Relaxed structures from a DFT study of LiNbO3 (R3c); LiNbO3-type structure, in uniaxial strain normal to (10-10)

They can include metastable forms, forms that only their symmetry keeps from distorting, and reference structures, such as a clean host or a free molecule. Many lattices were held, and may come from another functional.

The crystal (LiNbO3), relaxed in r2SCAN with its uniaxial tensile strain held at 1.2% and no other strain:
{"group": "Cc", "cell": {"a": 9.003, "b": 5.136, "c": 5.508, "beta": 122.85}, "sites": [["Li", "4a", 0.4682, 0.2488, 0.1548], ["Nb", "4a", 0.2484, 0.2484, 0.4998], ["O", "4a", 0.0161, 0.1242, 0.3097], ["O", "4a", 0.2107, 0.4303, 0.8102], ["O", "4a", 0.3357, 0.0541, 0.3125]]}

The crystal (LiNbO3), relaxed in r2SCAN with its uniaxial tensile strain held at 3% and no other strain:
{"group": "Cc", "cell": {"a": 9.164, "b": 5.136, "c": 5.524, "beta": 123.09}, "sites": [["Li", "4a", 0.4677, 0.2469, 0.1551], ["Nb", "4a", 0.246, 0.2461, 0.4994], ["O", "4a", 0.0176, 0.1265, 0.3082], ["O", "4a", 0.2132, 0.4327, 0.8094], ["O", "4a", 0.3345, 0.0511, 0.3149]]}

The crystal (LiNbO3), relaxed in r2SCAN with its uniaxial tensile strain held at 6% and no other strain:
{"group": "Cc", "cell": {"a": 9.432, "b": 5.136, "c": 5.539, "beta": 123.35}, "sites": [["Li", "4a", 0.4661, 0.2457, 0.1545], ["Nb", "4a", 0.2422, 0.2424, 0.4989], ["O", "4a", 0.0208, 0.1289, 0.307], ["O", "4a", 0.2173, 0.4374, 0.8078], ["O", "4a", 0.3325, 0.0457, 0.3188]]}

The crystal (LiNbO3), relaxed in r2SCAN with its uniaxial tensile strain held at 9% and no other strain:
{"group": "Cc", "cell": {"a": 9.709, "b": 5.136, "c": 5.516, "beta": 123.07}, "sites": [["Li", "4a", 0.4508, 0.2538, 0.15], ["Nb", "4a", 0.2398, 0.2377, 0.501], ["O", "4a", 0.0271, 0.1308, 0.3058], ["O", "4a", 0.2289, 0.4422, 0.8114], ["O", "4a", 0.3325, 0.0423, 0.3187]]}

The crystal (LiNbO3), relaxed in r2SCAN with its uniaxial tensile strain held at 12% and no other strain:
{"group": "Cc", "cell": {"a": 9.993, "b": 5.136, "c": 5.491, "beta": 122.83}, "sites": [["Li", "4a", 0.0622, 0.2629, 0.8474], ["Nb", "4a", 0.2622, 0.2337, 0.4983], ["O", "4a", 0.1684, 0.039, 0.6827], ["O", "4a", 0.2616, 0.4489, 0.1896], ["O", "4a", 0.4666, 0.1308, 0.6951]]}

The crystal (LiNbO3), relaxed in r2SCAN with its uniaxial tensile strain held at 8.19% and no other strain:
{"group": "Cc", "cell": {"a": 9.633, "b": 5.136, "c": 5.523, "beta": 123.15}, "sites": [["Li", "4a", 0.4558, 0.251, 0.1518], ["Nb", "4a", 0.2402, 0.239, 0.5001], ["O", "4a", 0.0252, 0.1305, 0.3061], ["O", "4a", 0.2254, 0.4408, 0.8101], ["O", "4a", 0.3324, 0.0431, 0.3189]]}

The crystal (LiNbO3), relaxed in r2SCAN with its uniaxial tensile strain held at 7.5% and no other strain:
{"group": "Cc", "cell": {"a": 9.569, "b": 5.136, "c": 5.534, "beta": 123.3}, "sites": [["Li", "4a", 0.462, 0.2468, 0.154], ["Nb", "4a", 0.2406, 0.2403, 0.4992], ["O", "4a", 0.0233, 0.1297, 0.3062], ["O", "4a", 0.221, 0.4396, 0.8082], ["O", "4a", 0.3321, 0.0437, 0.3194]]}

The crystal (LiNbO3), relaxed in PBEsol with its uniaxial tensile strain held at 1.2% and no other strain:
{"group": "Cc", "cell": {"a": 9.001, "b": 5.135, "c": 5.494, "beta": 122.98}, "sites": [["Li", "4a", 0.469, 0.2492, 0.1562], ["Nb", "4a", 0.2493, 0.2485, 0.5022], ["O", "4a", 0.0152, 0.1266, 0.3085], ["O", "4a", 0.2114, 0.4308, 0.8091], ["O", "4a", 0.3342, 0.0532, 0.3109]]}

The crystal (LiNbO3), relaxed in PBEsol with its uniaxial tensile strain held at 3% and no other strain:
{"group": "Cc", "cell": {"a": 9.162, "b": 5.135, "c": 5.511, "beta": 123.25}, "sites": [["Li", "4a", 0.469, 0.2473, 0.1571], ["Nb", "4a", 0.2468, 0.2463, 0.5016], ["O", "4a", 0.0166, 0.1289, 0.3069], ["O", "4a", 0.2136, 0.4335, 0.808], ["O", "4a", 0.333, 0.0503, 0.3134]]}

The crystal (LiNbO3), relaxed in PBEsol with its uniaxial tensile strain held at 6% and no other strain:
{"group": "Cc", "cell": {"a": 9.43, "b": 5.135, "c": 5.527, "beta": 123.52}, "sites": [["Li", "4a", 0.4659, 0.2475, 0.1556], ["Nb", "4a", 0.2429, 0.2423, 0.5014], ["O", "4a", 0.0198, 0.1315, 0.3054], ["O", "4a", 0.2188, 0.4387, 0.8068], ["O", "4a", 0.3316, 0.0448, 0.3178]]}

The crystal (LiNbO3), relaxed in PBEsol with its uniaxial tensile strain held at 9% and no other strain:
{"group": "Cc", "cell": {"a": 9.706, "b": 5.135, "c": 5.505, "beta": 123.24}, "sites": [["Li", "4a", 0.45, 0.2554, 0.1495], ["Nb", "4a", 0.2406, 0.2379, 0.5034], ["O", "4a", 0.0259, 0.1363, 0.3054], ["O", "4a", 0.2314, 0.4433, 0.8119], ["O", "4a", 0.3311, 0.0423, 0.3168]]}

The crystal (LiNbO3), relaxed in PBEsol with its uniaxial tensile strain held at 12% and no other strain:
{"group": "Cc", "cell": {"a": 9.99, "b": 5.135, "c": 5.48, "beta": 123.0}, "sites": [["Li", "4a", 0.0629, 0.2646, 0.8457], ["Nb", "4a", 0.2616, 0.2336, 0.4969], ["O", "4a", 0.1688, 0.0386, 0.6831], ["O", "4a", 0.2602, 0.4512, 0.1913], ["O", "4a", 0.4675, 0.1338, 0.696]]}

The crystal (LiNbO3), relaxed in PBEsol with its uniaxial tensile strain held at 8.13% and no other strain:
{"group": "Cc", "cell": {"a": 9.625, "b": 5.135, "c": 5.51, "beta": 123.3}, "sites": [["Li", "4a", 0.455, 0.253, 0.1516], ["Nb", "4a", 0.241, 0.239, 0.5027], ["O", "4a", 0.0242, 0.1343, 0.3052], ["O", "4a", 0.2275, 0.4418, 0.8103], ["O", "4a", 0.3313, 0.0431, 0.3171]]}

The crystal (LiNbO3), relaxed in PBEsol with its uniaxial tensile strain held at 7.5% and no other strain:
{"group": "Cc", "cell": {"a": 9.567, "b": 5.135, "c": 5.52, "beta": 123.42}, "sites": [["Li", "4a", 0.4589, 0.2508, 0.1532], ["Nb", "4a", 0.2416, 0.2401, 0.5023], ["O", "4a", 0.0226, 0.1338, 0.3049], ["O", "4a", 0.2246, 0.4407, 0.8092], ["O", "4a", 0.3313, 0.0435, 0.3175]]}

The crystal (LiNbO3), relaxed in RPBE with its uniaxial tensile strain held at 1.2% and no other strain:
{"group": "Cc", "cell": {"a": 9.203, "b": 5.25, "c": 5.617, "beta": 122.69}, "sites": [["Li", "4a", 0.467, 0.2485, 0.1522], ["Nb", "4a", 0.2466, 0.2481, 0.4958], ["O", "4a", 0.0189, 0.1309, 0.312], ["O", "4a", 0.2144, 0.4368, 0.812], ["O", "4a", 0.3321, 0.0519, 0.315]]}

The crystal (LiNbO3), relaxed in RPBE with its uniaxial tensile strain held at 3% and no other strain:
{"group": "Cc", "cell": {"a": 9.37, "b": 5.25, "c": 5.603, "beta": 122.49}, "sites": [["Li", "4a", 0.464, 0.2471, 0.151], ["Nb", "4a", 0.2435, 0.2449, 0.4959], ["O", "4a", 0.0219, 0.1316, 0.311], ["O", "4a", 0.218, 0.4396, 0.8115], ["O", "4a", 0.3316, 0.0475, 0.3177]]}

The crystal (LiNbO3), relaxed in RPBE with its uniaxial tensile strain held at 6% and no other strain:
{"group": "Cc", "cell": {"a": 9.661, "b": 5.25, "c": 5.542, "beta": 121.65}, "sites": [["Li", "4a", 0.4467, 0.2557, 0.1436], ["Nb", "4a", 0.2399, 0.2387, 0.499], ["O", "4a", 0.0297, 0.1324, 0.3117], ["O", "4a", 0.2307, 0.4454, 0.8144], ["O", "4a", 0.332, 0.0414, 0.3183]]}

The crystal (LiNbO3), relaxed in RPBE with its uniaxial tensile strain held at 3.75% and no other strain:
{"group": "Cc", "cell": {"a": 9.44, "b": 5.25, "c": 5.594, "beta": 122.36}, "sites": [["Li", "4a", 0.4613, 0.2478, 0.1493], ["Nb", "4a", 0.2424, 0.2435, 0.4963], ["O", "4a", 0.0235, 0.1317, 0.3109], ["O", "4a", 0.2202, 0.4408, 0.8119], ["O", "4a", 0.3316, 0.0457, 0.3187]]}

The crystal (LiNbO3), relaxed in RPBE with its uniaxial tensile strain held at 5.25% and no other strain:
{"group": "Cc", "cell": {"a": 9.586, "b": 5.25, "c": 5.557, "beta": 121.85}, "sites": [["Li", "4a", 0.4516, 0.2529, 0.1448], ["Nb", "4a", 0.2405, 0.2402, 0.4981], ["O", "4a", 0.0276, 0.1323, 0.3116], ["O", "4a", 0.2273, 0.4437, 0.8139], ["O", "4a", 0.3319, 0.0428, 0.3186]]}

The crystal (LiNbO3), relaxed in RPBE with its uniaxial tensile strain held at 4.5% and no other strain:
{"group": "Cc", "cell": {"a": 9.512, "b": 5.25, "c": 5.578, "beta": 122.14}, "sites": [["Li", "4a", 0.4571, 0.2499, 0.1471], ["Nb", "4a", 0.2414, 0.2419, 0.497], ["O", "4a", 0.0254, 0.132, 0.3111], ["O", "4a", 0.2234, 0.4422, 0.8128], ["O", "4a", 0.3317, 0.0442, 0.319]]}
